Relaxed point defects in RbCsSn2O3 (R-3m)

Each is one defect in a periodic cell, named by the atoms that it adds and removes. Nearby atoms may have rearranged, and its site needn't be the most stable one. Unless it was free, the lattice is the bulk crystal's, which may come from another functional.

O in place of one Cs atom (Cs7O25Rb8Sn16, charge -2, atomic moments summing to 0.7 μB), loosely relaxed in r2SCAN:
56
Lattice="-6.1405 -10.6356 0 -12.281 0 0 -6.1405 -3.5452 -10.7642" pbc="T T T"
O -19.875 -11.466 -10.652
O -12.18 -8.864 -10.671
O -13.754 -6.105 -10.687
O -10.611 -6.143 -10.585
Sn -15.287 -12.353 -9.756
Sn -18.339 -7.064 -9.773
Sn -21.433 -12.377 -9.724
Sn -12.225 -7.055 -9.714
Cs -18.331 -10.582 -8.138
Cs -12.225 -10.578 -8.074
Cs -15.275 -5.3 -8.083
Cs -9.13 -5.273 -8.029
Sn -15.263 -8.809 -6.37
Sn -9.167 -8.817 -6.404
Sn -12.224 -3.524 -6.407
Sn -6.086 -3.504 -6.445
O -16.743 -4.385 -5.555
O -12.188 -12.307 -5.524
O -19.859 -9.71 -5.456
O -7.63 -4.425 -5.498
O -18.331 -12.354 -5.425
O -9.089 -7.051 -5.373
O -10.648 -4.359 -5.402
Rb -21.443 -12.376 -5.336
O -16.797 -9.703 -5.332
O -13.742 -9.699 -5.318
O -10.652 -9.715 -5.305
O -15.283 -7.046 -5.317
Rb -6.098 -6.982 -5.269
O -13.734 -4.375 -5.304
Rb -9.099 -1.786 -5.267
Rb -12.178 -7.028 -5.059
Sn -18.364 -10.596 -4.367
Sn -12.207 -10.654 -4.324
Sn -9.193 -5.303 -4.282
Sn -15.342 -5.232 -4.335
O -10.463 -6.036 -2.794
Cs -15.271 -8.81 -2.667
Cs -9.149 -8.803 -2.694
Cs -12.195 -3.516 -2.696
Sn -12.181 -7.04 -1.145
Sn -9.096 -1.748 -1.061
Sn -6.066 -7.008 -1.048
Sn -3.048 -1.759 -1.025
Rb -9.131 -5.272 -0.316
O -15.268 -10.581 -0.061
Rb -12.208 -10.591 -0.08
O -16.797 -7.932 -0.054
O -10.667 -7.926 -0.051
Rb -15.274 -5.281 -0.08
O -12.196 -5.28 -0.062
Rb -18.35 -10.596 -0.048
O -9.128 -10.586 -0.023
O -7.576 -7.954 -0.002
O -13.72 -2.608 -0.045
O -10.662 -2.594 -0.007

O in place of one Rb atom (Cs8O25Rb7Sn16, charge +1), loosely relaxed in r2SCAN:
56
Lattice="-6.1405 -10.6356 0 -12.281 0 0 -6.1405 -3.5452 -10.7642" pbc="T T T"
O -10.895 -11.455 -10.665
Rb -15.522 -8.976 -10.699
Rb -9.36 -8.894 -10.702
O -15.383 -3.717 -10.695
Rb -12.376 -3.679 -10.677
O -17.082 -11.62 -10.583
O -18.615 -9 -10.642
Sn -12.367 -7.151 -9.943
Sn -21.982 -12.704 -9.761
Sn -15.394 -12.534 -9.755
O -20.257 -11.712 -9.833
Sn -18.546 -7.094 -9.786
Cs -9.337 -5.413 -8.375
Cs -12.388 -10.485 -8.156
Cs -15.293 -5.502 -8.17
O -22.92 -13.254 -8.021
Cs -18.319 -10.56 -7.907
Sn -5.763 -3.326 -6.551
Sn -9.119 -8.816 -6.46
Sn -12.205 -3.484 -6.491
Sn -15.312 -8.84 -6.403
O -7.477 -4.299 -6.371
Rb -15.302 -12.317 -5.564
Rb -12.167 -7.021 -5.551
O -16.805 -4.484 -5.568
O -12.233 -12.312 -5.545
Rb -18.321 -7.094 -5.534
O -9.093 -7 -5.469
O -13.707 -4.469 -5.475
O -10.624 -4.384 -5.504
O -18.381 -12.394 -5.374
Rb -21.342 -12.315 -5.443
O -13.774 -9.705 -5.365
O -10.721 -9.617 -5.436
O -16.828 -9.712 -5.319
O -7.644 -9.711 -5.345
O -15.275 -7.087 -5.345
Sn -8.868 -5.103 -4.795
Sn -12.203 -10.559 -4.399
Sn -15.248 -5.28 -4.412
Sn -18.392 -10.625 -4.291
Cs -6.086 -3.518 -2.763
Cs -15.44 -8.92 -2.731
Cs -9.278 -8.838 -2.697
Cs -12.291 -3.622 -2.725
Sn -3.089 -1.786 -1.189
Sn -6.305 -7.21 -1.12
Sn -9.378 -1.874 -1.135
Sn -12.67 -7.345 -0.593
O -4.706 -2.723 -0.251
O -6.255 -5.368 -0.224
O -7.769 -2.742 -0.212
O -7.919 -7.887 -0.095
O -10.786 -2.936 -0.128
O -13.965 -2.837 -0.129
O -3.288 -0.05 -0.115

O in place of one Rb atom (Cs8O25Rb7Sn16, charge -1), loosely relaxed in r2SCAN:
56
Lattice="-6.1405 -10.6356 0 -12.281 0 0 -6.1405 -3.5452 -10.7642" pbc="T T T"
O -13.882 -11.395 -10.758
Rb -18.435 -14.117 -10.705
O -19.963 -11.478 -10.738
O -16.9 -11.483 -10.741
Rb -15.34 -8.833 -10.737
Rb -9.251 -8.832 -10.731
O -18.419 -8.844 -10.596
Sn -18.43 -6.922 -10.042
Sn -12.296 -7.024 -9.805
Sn -21.54 -12.405 -9.741
Sn -15.327 -12.412 -9.742
Cs -12.297 -10.63 -8.094
Cs -18.429 -10.465 -8.06
O -18.436 -6.715 -8.134
Cs -8.998 -5.35 -8.15
Cs -15.586 -5.339 -8.142
Sn -12.3 -3.491 -6.516
Sn -15.363 -8.818 -6.422
Sn -9.239 -8.826 -6.422
Sn -6.154 -3.471 -6.411
Rb -12.301 -7.049 -5.51
O -13.828 -4.394 -5.471
O -10.765 -4.396 -5.487
O -18.434 -12.376 -5.428
Rb -15.361 -12.357 -5.427
Rb -9.241 -12.357 -5.43
O -16.892 -9.714 -5.386
O -13.83 -9.715 -5.387
O -10.772 -9.71 -5.377
O -7.705 -9.717 -5.395
O -15.347 -7.056 -5.369
O -9.248 -7.056 -5.38
Rb -6.159 -7.033 -5.439
O -7.696 -4.376 -5.38
O -4.617 -4.377 -5.376
O -6.159 -1.736 -5.258
Sn -18.442 -10.602 -4.361
Sn -15.346 -5.258 -4.382
Sn -9.252 -5.262 -4.393
Sn -12.302 -10.567 -4.302
Cs -12.298 -3.482 -2.841
Cs -15.399 -8.786 -2.683
Cs -9.19 -8.786 -2.684
Cs -6.161 -3.564 -2.722
Sn -9.19 -1.667 -1.143
Sn -3.118 -1.67 -1.142
Sn -6.151 -7.104 -1.029
Sn -12.29 -7.039 -0.986
O -13.905 -2.734 -0.201
O -10.669 -2.742 -0.197
O -7.683 -2.621 -0.116
O -4.617 -2.624 -0.104
O -15.262 -10.598 -0.045
O -9.319 -10.602 -0.047
O -4.558 -7.849 -0.004
O -6.151 -5.285 -0.019

O in place of one Rb atom (Cs8O25Rb7Sn16, charge -3), loosely relaxed in r2SCAN:
56
Lattice="-6.1405 -10.6356 0 -12.281 0 0 -6.1405 -3.5452 -10.7642" pbc="T T T"
O -16.912 -11.533 -10.733
Rb -21.47 -8.983 -10.747
O -18.447 -8.863 -10.731
O -10.723 -6.209 -10.705
O -10.782 -11.481 -10.614
O -15.309 -3.599 -10.615
Sn -12.341 -7.132 -9.87
Sn -15.334 -12.448 -9.793
Sn -18.437 -7.043 -9.775
Sn -21.626 -12.487 -9.498
Cs -18.454 -10.653 -8.218
Cs -12.336 -10.664 -8.144
Cs -15.388 -5.364 -8.14
Cs -9.163 -5.29 -8.076
O -22.901 -13.245 -7.93
Sn -5.97 -3.466 -6.759
Sn -9.264 -8.895 -6.506
Sn -12.326 -3.588 -6.497
Sn -15.357 -8.873 -6.45
Rb -21.519 -12.43 -5.579
O -16.94 -9.79 -5.558
O -18.458 -12.438 -5.484
O -12.291 -12.407 -5.522
O -7.71 -9.745 -5.469
O -9.262 -7.119 -5.513
Rb -6.239 -6.963 -5.488
O -16.878 -4.456 -5.513
O -10.785 -4.447 -5.488
Rb -9.14 -1.933 -5.49
O -13.867 -9.776 -5.362
O -10.787 -9.723 -5.401
O -15.387 -7.135 -5.354
O -13.803 -4.494 -5.392
Rb -12.331 -7.126 -5.343
O -7.802 -4.521 -5.003
Sn -18.438 -10.648 -4.465
Sn -12.298 -10.7 -4.41
Sn -15.403 -5.314 -4.399
Sn -9.388 -5.431 -4.279
Cs -6.168 -3.565 -2.857
Cs -9.187 -8.936 -2.727
Cs -12.327 -3.482 -2.724
Cs -15.409 -8.907 -2.604
Sn -12.2 -7.031 -1.161
Sn -6.113 -7.214 -1.055
Sn -3.097 -1.797 -1.072
Sn -9.293 -1.692 -1.054
O -13.787 -7.95 -0.406
Rb -9.221 -5.326 -0.165
O -6.133 -5.317 -0.219
O -7.659 -2.664 -0.224
O -9.346 -10.629 -0.118
O -7.794 -7.854 -0.084
O -13.862 -2.755 -0.098
O -10.687 -2.817 -0.068
Rb -12.373 -10.554 -0.006

O in place of one Rb atom (Cs8O25Rb7Sn16, charge -2, atomic moments summing to 0.7 μB), loosely relaxed in r2SCAN:
56
Lattice="-6.1405 -10.6356 0 -12.281 0 0 -6.1405 -3.5452 -10.7642" pbc="T T T"
Rb -12.352 -3.548 -10.752
O -16.941 -11.546 -10.695
O -10.764 -11.462 -10.696
O -18.481 -8.901 -10.67
Rb -9.248 -8.925 -10.746
O -15.301 -3.603 -10.672
Sn -12.351 -7.131 -9.893
Sn -15.333 -12.471 -9.786
Sn -18.465 -7.038 -9.773
Sn -21.664 -12.507 -9.615
Cs -9.171 -5.292 -8.152
Cs -18.457 -10.668 -8.128
Cs -12.332 -10.68 -8.144
Cs -15.408 -5.35 -8.137
O -22.857 -13.201 -8.003
Sn -6.029 -3.495 -6.656
Sn -9.24 -8.897 -6.493
Sn -12.309 -3.568 -6.481
Sn -15.347 -8.866 -6.428
Rb -21.512 -12.427 -5.563
O -12.278 -12.401 -5.497
O -16.93 -9.778 -5.512
O -9.211 -7.086 -5.545
Rb -6.165 -7.036 -5.521
O -16.873 -4.443 -5.48
O -10.739 -4.43 -5.496
Rb -9.169 -1.832 -5.514
O -10.784 -9.683 -5.387
O -7.705 -9.746 -5.425
Rb -12.291 -7.102 -5.373
O -13.774 -4.505 -5.388
O -12.303 -1.8 -5.435
O -13.86 -9.769 -5.341
O -15.382 -7.127 -5.337
O -7.685 -4.43 -5.332
Sn -12.283 -10.68 -4.391
Sn -18.433 -10.645 -4.408
Sn -15.38 -5.307 -4.383
Sn -9.229 -5.348 -4.417
Cs -6.174 -3.569 -2.84
Cs -9.219 -8.892 -2.728
Cs -12.301 -3.538 -2.724
Cs -15.394 -8.893 -2.628
Sn -6.154 -7.205 -1.088
Sn -3.094 -1.792 -1.116
Sn -9.315 -1.727 -1.079
Sn -12.32 -7.106 -0.999
O -6.162 -5.328 -0.222
O -7.686 -2.677 -0.234
O -9.354 -10.639 -0.127
O -13.875 -8.033 -0.069
O -7.811 -7.868 -0.094
Rb -9.257 -5.348 -0.109
O -13.885 -2.78 -0.121
O -10.713 -2.842 -0.086
O -4.611 -2.672 -0.023

O in place of one Sn atom (Cs8O25Rb8Sn15, charge -2), loosely relaxed in r2SCAN:
56
Lattice="-6.1405 -10.6356 0 -12.281 0 0 -6.1405 -3.5452 -10.7642" pbc="T T T"
O -19.963 -11.54 -10.684
O -16.89 -11.521 -10.682
O -10.707 -6.141 -10.553
Rb -12.284 -3.553 -10.642
O -13.843 -6.136 -10.526
Sn -15.303 -12.425 -9.754
Sn -18.422 -7.113 -9.781
Sn -21.544 -12.429 -9.733
Sn -12.272 -7.133 -9.68
Cs -12.306 -10.527 -8.145
Cs -18.421 -10.65 -8.044
Cs -15.58 -5.248 -7.871
Cs -8.996 -5.236 -7.939
Sn -9.191 -8.985 -6.461
Sn -12.292 -3.533 -6.506
O -12.246 -12.535 -6.412
Sn -15.389 -8.97 -6.436
Rb -12.296 -7.132 -5.673
O -9.264 -7.144 -5.623
O -10.729 -4.439 -5.584
Rb -8.794 -2.107 -5.565
Rb -3.409 -2.051 -5.608
O -15.231 -7.196 -5.474
O -13.722 -4.529 -5.459
O -18.458 -12.421 -5.43
O -13.829 -9.82 -5.417
O -10.79 -9.707 -5.398
Rb -6.169 -6.799 -5.402
O -7.701 -9.754 -5.285
O -16.927 -9.738 -5.33
O -16.665 -4.647 -5.036
O -6.09 -1.749 -4.939
O -7.879 -4.663 -4.77
Sn -18.435 -10.695 -4.339
Sn -9.529 -5.553 -4.271
Sn -12.293 -10.451 -4.246
Sn -15.114 -5.508 -4.238
Cs -6.066 -3.675 -2.892
Cs -12.286 -3.534 -2.771
Cs -15.387 -8.929 -2.728
Cs -9.197 -8.932 -2.737
Sn -6.134 -7.071 -1.104
Sn -12.292 -7.156 -1.025
Sn -9.141 -1.814 -0.996
Sn -3.126 -1.812 -1.022
Rb -18.419 -10.649 -0.233
O -15.423 -10.627 -0.059
O -9.169 -10.619 -0.09
O -7.694 -7.944 -0.086
O -12.284 -5.328 -0.062
Rb -9.219 -5.329 -0.078
O -6.15 -5.266 -0.122
O -10.762 -2.671 -0.056
O -4.604 -7.945 -0.044
Rb -15.343 -5.336 -0.045
O -13.797 -2.65 -0.048

O in place of one Sn atom (Cs8O25Rb8Sn15, charge -4), loosely relaxed in r2SCAN:
56
Lattice="-6.1405 -10.6356 0 -12.281 0 0 -6.1405 -3.5452 -10.7642" pbc="T T T"
O -19.945 -11.524 -10.702
O -16.909 -11.51 -10.694
O -18.419 -8.88 -10.69
O -10.732 -6.2 -10.656
Rb -15.35 -8.861 -10.648
O -12.28 -8.887 -10.617
Rb -9.211 -8.864 -10.632
O -13.833 -6.205 -10.623
Rb -12.282 -3.544 -10.644
Sn -15.316 -12.423 -9.759
Sn -21.531 -12.434 -9.738
Sn -18.417 -7.049 -9.75
Sn -12.271 -7.087 -9.623
O -6.079 -3.507 -8.358
Cs -18.417 -10.634 -8.05
Cs -12.296 -11.391 -7.826
Cs -16.011 -4.944 -7.814
Cs -8.493 -4.887 -7.808
Sn -15.393 -8.891 -6.48
Sn -9.174 -8.898 -6.516
Sn -12.298 -3.491 -6.494
Rb -12.294 -7.091 -5.809
O -9.254 -7.099 -5.582
O -13.858 -9.778 -5.495
O -10.746 -9.704 -5.515
O -10.741 -4.365 -5.534
O -18.468 -12.394 -5.379
O -16.908 -9.741 -5.375
O -15.298 -7.15 -5.441
O -13.74 -4.462 -5.444
Rb -3.466 -1.998 -5.398
O -7.689 -9.706 -5.335
Rb -6.148 -6.695 -5.344
Rb -8.817 -1.998 -5.294
O -16.651 -4.583 -4.801
O -12.257 -12.126 -4.677
O -7.912 -4.608 -4.688
Sn -18.436 -10.629 -4.358
Sn -12.284 -10.239 -4.203
Sn -15.047 -5.499 -4.19
Sn -9.572 -5.522 -4.247
Cs -6.11 -3.577 -2.797
Cs -15.392 -8.889 -2.718
Cs -9.186 -8.874 -2.735
Cs -12.282 -3.5 -2.732
Sn -12.29 -7.088 -1.025
Sn -6.133 -7.021 -1.018
Sn -9.144 -1.81 -1.015
Sn -3.121 -1.806 -1.026
Rb -18.413 -10.634 -0.219
O -15.307 -10.61 -0.099
O -9.262 -10.6 -0.117
O -16.842 -7.962 -0.098
O -7.739 -7.946 -0.137
O -13.81 -2.707 -0.097
O -10.751 -2.721 -0.122

O in place of one Sn atom (Cs8O25Rb8Sn15, charge -1, atomic moments summing to 0.7 μB), loosely relaxed in r2SCAN:
56
Lattice="-6.1405 -10.6356 0 -12.281 0 0 -6.1405 -3.5452 -10.7642" pbc="T T T"
O -19.959 -11.527 -10.739
O -16.895 -11.518 -10.737
Rb -12.28 -3.557 -10.651
O -13.842 -6.137 -10.525
O -10.708 -6.14 -10.545
Sn -15.323 -12.415 -9.769
Sn -18.416 -7.122 -9.8
Sn -21.519 -12.42 -9.749
Sn -12.273 -7.126 -9.664
Cs -18.423 -10.645 -8.063
Cs -12.31 -10.539 -8.144
Cs -8.988 -5.239 -7.96
Cs -15.582 -5.248 -7.901
Sn -9.196 -8.987 -6.465
Sn -12.294 -3.528 -6.497
O -12.248 -12.572 -6.359
Sn -15.387 -8.974 -6.434
Rb -12.293 -7.138 -5.701
O -9.271 -7.148 -5.62
O -10.738 -4.448 -5.585
Rb -3.377 -2.041 -5.572
O -15.227 -7.198 -5.48
O -13.723 -4.527 -5.461
Rb -8.833 -2.087 -5.535
O -18.458 -12.42 -5.437
O -13.832 -9.832 -5.412
O -10.792 -9.72 -5.402
Rb -6.167 -6.814 -5.399
O -7.705 -9.755 -5.298
O -16.927 -9.737 -5.344
O -16.667 -4.641 -5.002
O -6.089 -1.762 -4.907
O -7.877 -4.657 -4.77
Sn -18.437 -10.689 -4.359
Sn -9.528 -5.555 -4.3
Sn -15.1 -5.52 -4.263
Sn -12.292 -10.431 -4.244
Cs -6.075 -3.684 -2.844
Cs -12.283 -3.509 -2.759
Cs -15.412 -8.94 -2.723
Cs -9.173 -8.938 -2.734
Sn -12.289 -7.141 -1.064
Sn -6.133 -7.067 -1.081
Sn -9.136 -1.81 -0.99
Sn -3.128 -1.811 -1.008
Rb -18.418 -10.648 -0.236
O -15.419 -10.625 -0.055
O -9.169 -10.616 -0.082
O -7.689 -7.947 -0.07
O -12.288 -5.327 -0.102
Rb -9.211 -5.322 -0.06
O -6.147 -5.274 -0.085
O -10.756 -2.666 -0.058
O -4.609 -7.952 -0.025
Rb -15.352 -5.324 -0.019
O -13.796 -2.645 -0.04

O in place of one Sn atom (Cs8O25Rb8Sn15, charge -3, atomic moments summing to 0.8 μB), loosely relaxed in r2SCAN:
56
Lattice="-6.1405 -10.6356 0 -12.281 0 0 -6.1405 -3.5452 -10.7642" pbc="T T T"
O -16.898 -11.515 -10.754
O -18.418 -8.869 -10.753
Rb -15.345 -8.859 -10.696
Rb -9.212 -8.862 -10.695
Rb -12.281 -3.549 -10.705
O -13.838 -6.202 -10.58
O -10.718 -6.197 -10.602
O -12.276 -8.898 -10.55
Sn -21.49 -12.411 -9.72
Sn -15.35 -12.411 -9.739
Sn -18.424 -7.085 -9.725
Sn -12.27 -7.082 -9.588
O -6.103 -3.567 -8.277
Cs -18.421 -10.632 -8.045
Cs -15.739 -5.101 -7.851
Cs -8.785 -5.062 -7.86
Cs -12.286 -11.119 -7.85
Sn -15.384 -8.879 -6.451
Sn -9.185 -8.879 -6.483
Sn -12.299 -3.505 -6.46
Rb -12.288 -7.087 -5.618
O -13.838 -9.745 -5.475
O -10.744 -9.699 -5.481
O -9.271 -7.098 -5.521
O -10.758 -4.387 -5.489
O -18.477 -12.388 -5.383
O -16.901 -9.762 -5.379
O -7.676 -9.707 -5.353
O -15.302 -7.144 -5.408
Rb -6.15 -6.705 -5.44
O -13.749 -4.471 -5.422
Rb -8.86 -1.97 -5.388
Rb -3.416 -1.969 -5.448
O -16.686 -4.553 -4.99
O -12.267 -12.177 -4.891
O -7.87 -4.562 -4.9
Sn -18.437 -10.628 -4.354
Sn -12.279 -10.354 -4.219
Sn -9.467 -5.457 -4.239
Sn -15.144 -5.442 -4.207
Cs -6.12 -3.566 -2.941
Cs -15.391 -8.883 -2.726
Cs -9.181 -8.868 -2.739
Cs -12.283 -3.504 -2.736
Sn -12.285 -7.086 -1.071
Sn -6.132 -7.023 -0.972
Sn -9.153 -1.804 -0.974
Sn -3.117 -1.804 -0.993
Rb -18.417 -10.636 -0.083
O -15.342 -10.625 -0.017
O -9.224 -10.618 -0.046
O -16.872 -7.99 -0.023
O -13.81 -7.982 0
O -7.698 -7.977 -0.045
O -13.8 -2.666 -0.036
O -10.757 -2.677 -0.032

Cs in place of one O atom (Cs9O23Rb8Sn16, charge +1, atomic moments summing to 1 μB), loosely relaxed in r2SCAN:
56
Lattice="-6.1405 -10.6356 0 -12.281 0 0 -6.1405 -3.5452 -10.7642" pbc="T T T"
O -9.216 -3.553 -10.756
O -23.024 -11.627 -10.7
O -19.964 -11.624 -10.689
O -18.422 -8.871 -10.749
O -12.286 -8.873 -10.745
Rb -12.04 -3.552 -10.74
Rb -6.39 -3.551 -10.727
O -16.893 -11.536 -10.63
O -13.813 -11.537 -10.61
Rb -15.357 -9.115 -10.183
Sn -18.434 -7.06 -9.797
Sn -12.283 -7.056 -9.803
Sn -15.36 -12.469 -9.623
Sn -21.499 -11.324 -9.299
Cs -9.222 -5.426 -8.083
Cs -18.334 -10.558 -7.951
Cs -12.383 -10.557 -7.951
Cs -15.364 -5.524 -7.941
Sn -12.287 -3.508 -6.483
Sn -6.152 -3.51 -6.479
Sn -15.362 -8.903 -6.357
Sn -9.219 -8.886 -6.362
O -16.906 -4.452 -5.457
O -13.835 -4.438 -5.48
O -10.771 -4.437 -5.466
O -7.687 -4.427 -5.48
Rb -9.221 -12.386 -5.387
O -15.361 -7.08 -5.393
Rb -12.25 -7.087 -5.384
O -9.219 -7.094 -5.375
Rb -6.192 -7.088 -5.391
O -12.284 -1.77 -5.375
Rb -9.22 -1.791 -5.364
O -6.155 -1.77 -5.372
O -10.755 -9.757 -5.285
O -7.67 -9.751 -5.301
O -16.886 -9.726 -5.276
O -13.819 -9.715 -5.296
Sn -15.359 -5.268 -4.407
Sn -9.221 -5.295 -4.399
Sn -18.43 -10.664 -4.274
Sn -12.293 -10.661 -4.275
Cs -15.356 -8.6 -2.842
Cs -12.391 -3.625 -2.805
Cs -6.052 -3.624 -2.801
Cs -9.214 -8.76 -2.67
Sn -9.224 -2.946 -1.444
Sn -3.073 -1.726 -1.127
Sn -12.279 -7.131 -0.951
Sn -6.154 -7.133 -0.947
Rb -15.358 -5.098 -0.519
Cs -15.354 -10.649 -0.07
O -13.826 -2.664 -0.118
O -4.622 -2.659 -0.143
O -10.757 -2.566 -0.066
O -7.693 -2.575 -0.061

Cs in place of one O atom (Cs9O23Rb8Sn16, charge +3), loosely relaxed in r2SCAN:
56
Lattice="-6.1405 -10.6356 0 -12.281 0 0 -6.1405 -3.5452 -10.7642" pbc="T T T"
O -12.287 -8.872 -10.75
Rb -11.996 -3.563 -10.713
O -16.887 -11.537 -10.641
O -13.81 -11.532 -10.639
Rb -15.351 -9.067 -10.382
O -20.003 -11.471 -10.31
O -10.697 -11.494 -10.319
Sn -18.361 -7.04 -9.885
Sn -12.357 -7.03 -9.894
Sn -15.346 -12.464 -9.63
Sn -21.494 -11.411 -8.947
Cs -9.211 -5.426 -8.113
Cs -18.212 -10.531 -7.922
Cs -12.511 -10.525 -7.915
Cs -15.374 -5.55 -7.944
Sn -12.282 -3.51 -6.472
Sn -6.17 -3.504 -6.478
Sn -15.364 -8.911 -6.352
Sn -9.225 -8.918 -6.357
Rb -15.364 -12.416 -5.507
O -16.891 -4.451 -5.531
O -13.847 -4.452 -5.531
O -19.95 -9.761 -5.361
O -15.369 -7.083 -5.409
Rb -12.271 -7.089 -5.413
O -9.222 -7.097 -5.404
Rb -6.18 -7.091 -5.403
O -10.78 -4.433 -5.392
O -7.679 -4.436 -5.416
O -12.285 -1.771 -5.375
O -6.164 -1.771 -5.368
O -10.772 -9.752 -5.338
O -16.881 -9.716 -5.239
O -13.843 -9.711 -5.244
Rb -3.086 -1.774 -5.214
Sn -15.37 -5.267 -4.441
Sn -9.223 -5.291 -4.408
Sn -18.436 -10.667 -4.279
Sn -12.295 -10.662 -4.277
Cs -15.361 -8.584 -2.866
Cs -12.495 -3.674 -2.838
Cs -5.954 -3.667 -2.834
Cs -9.221 -8.769 -2.643
Sn -9.236 -2.783 -1.743
Sn -3.072 -1.746 -1.119
Sn -12.353 -7.172 -0.846
Sn -6.063 -7.169 -0.844
Rb -15.356 -5.148 -0.369
O -10.713 -2.655 -0.371
O -7.733 -2.691 -0.398
O -13.826 -2.68 -0.095
O -4.62 -2.668 -0.12
Cs -15.339 -10.597 -0.034
O -12.248 -5.315 -0.027
O -3.066 -0.01 -0.001
Rb -0.269 -0.02 -0.008

Cs in place of one O atom (Cs9O23Rb8Sn16, charge +2, atomic moments summing to 0.5 μB), loosely relaxed in r2SCAN:
56
Lattice="-6.1405 -10.6356 0 -12.281 0 0 -6.1405 -3.5452 -10.7642" pbc="T T T"
O -12.299 -8.865 -10.761
O -16.889 -11.527 -10.653
Rb -12.028 -3.556 -10.73
O -13.815 -11.532 -10.644
O -19.984 -11.535 -10.5
O -10.718 -11.543 -10.498
Rb -15.355 -9.072 -10.351
Sn -18.399 -7.05 -9.831
Sn -12.321 -7.046 -9.833
Sn -15.356 -12.459 -9.641
Sn -21.489 -11.437 -9.121
Cs -9.216 -5.41 -8.098
Cs -18.253 -10.541 -7.942
Cs -12.455 -10.545 -7.938
Cs -15.368 -5.537 -7.931
Sn -12.29 -3.515 -6.477
Sn -6.146 -3.514 -6.474
Sn -15.362 -8.906 -6.364
Sn -9.227 -8.914 -6.378
O -16.891 -4.456 -5.471
O -13.838 -4.449 -5.488
O -7.678 -4.433 -5.46
O -18.428 -12.406 -5.382
O -15.362 -7.088 -5.392
Rb -12.259 -7.09 -5.401
O -9.218 -7.1 -5.437
Rb -6.184 -7.091 -5.399
O -10.773 -4.433 -5.435
Rb -9.22 -1.794 -5.424
O -6.154 -1.773 -5.374
O -10.764 -9.754 -5.31
O -7.67 -9.754 -5.342
O -16.885 -9.723 -5.273
O -13.832 -9.719 -5.282
Rb -3.082 -1.763 -5.289
Sn -15.358 -5.278 -4.403
Sn -9.218 -5.312 -4.42
Sn -18.433 -10.664 -4.288
Sn -12.297 -10.664 -4.28
Cs -15.357 -8.619 -2.853
Cs -12.439 -3.648 -2.815
Cs -6.012 -3.646 -2.812
Cs -9.217 -8.776 -2.672
Sn -9.229 -2.793 -1.568
Sn -3.077 -1.745 -1.115
Sn -12.317 -7.145 -0.913
Sn -6.108 -7.147 -0.904
Rb -15.36 -5.136 -0.382
O -10.74 -2.589 -0.189
O -7.712 -2.604 -0.191
O -13.831 -2.673 -0.093
O -4.619 -2.666 -0.111
Cs -15.354 -10.631 -0.014
O -12.263 -5.313 -0.016
O -3.076 -0.007 -0.003
Rb -0.263 -0.013 -0.005

Cs in place of one Sn atom (Cs9O24Rb8Sn15, charge -1), loosely relaxed in r2SCAN:
56
Lattice="-6.1405 -10.6356 0 -12.281 0 0 -6.1405 -3.5452 -10.7642" pbc="T T T"
O -9.193 -3.552 -10.757
O -19.962 -11.535 -10.692
O -16.882 -11.528 -10.693
O -13.806 -11.531 -10.75
O -10.754 -11.53 -10.742
O -18.417 -8.858 -10.693
O -12.281 -8.875 -10.741
O -16.891 -6.19 -10.736
O -13.829 -6.2 -10.734
O -10.738 -6.199 -10.743
O -7.671 -6.193 -10.749
O -15.372 -3.551 -10.733
Sn -21.516 -12.42 -9.689
Sn -15.325 -12.427 -9.704
Sn -18.426 -7.068 -9.695
Sn -12.281 -7.091 -9.741
Cs -18.417 -10.639 -8.006
Cs -12.283 -10.517 -7.982
Cs -15.249 -5.382 -7.982
Cs -9.312 -5.379 -7.986
Cs -6.137 -3.545 -7.164
Sn -15.372 -8.881 -6.401
Sn -9.187 -8.885 -6.404
Sn -12.281 -3.522 -6.402
O -13.826 -9.695 -5.372
O -10.738 -9.689 -5.372
O -15.304 -7.131 -5.376
O -9.256 -7.132 -5.384
O -13.76 -4.456 -5.373
O -10.802 -4.456 -5.377
O -12.281 -12.223 -5.282
O -16.89 -9.752 -5.328
O -7.672 -9.755 -5.326
Rb -12.278 -7.094 -5.285
Rb -6.142 -6.968 -5.325
O -16.722 -4.53 -5.29
O -7.841 -4.528 -5.294
O -12.28 -1.772 -5.326
Rb -9.1 -1.841 -5.318
Rb -3.174 -1.835 -5.318
Sn -18.42 -10.637 -4.307
Sn -12.281 -10.534 -4.274
Sn -15.26 -5.375 -4.276
Sn -9.301 -5.376 -4.284
Cs -6.141 -3.553 -3.024
Cs -15.331 -8.855 -2.7
Cs -9.232 -8.851 -2.704
Cs -12.277 -3.572 -2.703
Sn -12.285 -7.093 -0.967
Sn -6.137 -7.084 -1.026
Sn -9.206 -1.776 -1.017
Sn -3.076 -1.782 -1.03
Rb -18.422 -10.639 -0.313
Rb -12.283 -10.637 -0.039
Rb -15.355 -5.319 -0.039
Rb -9.214 -5.322 -0.034
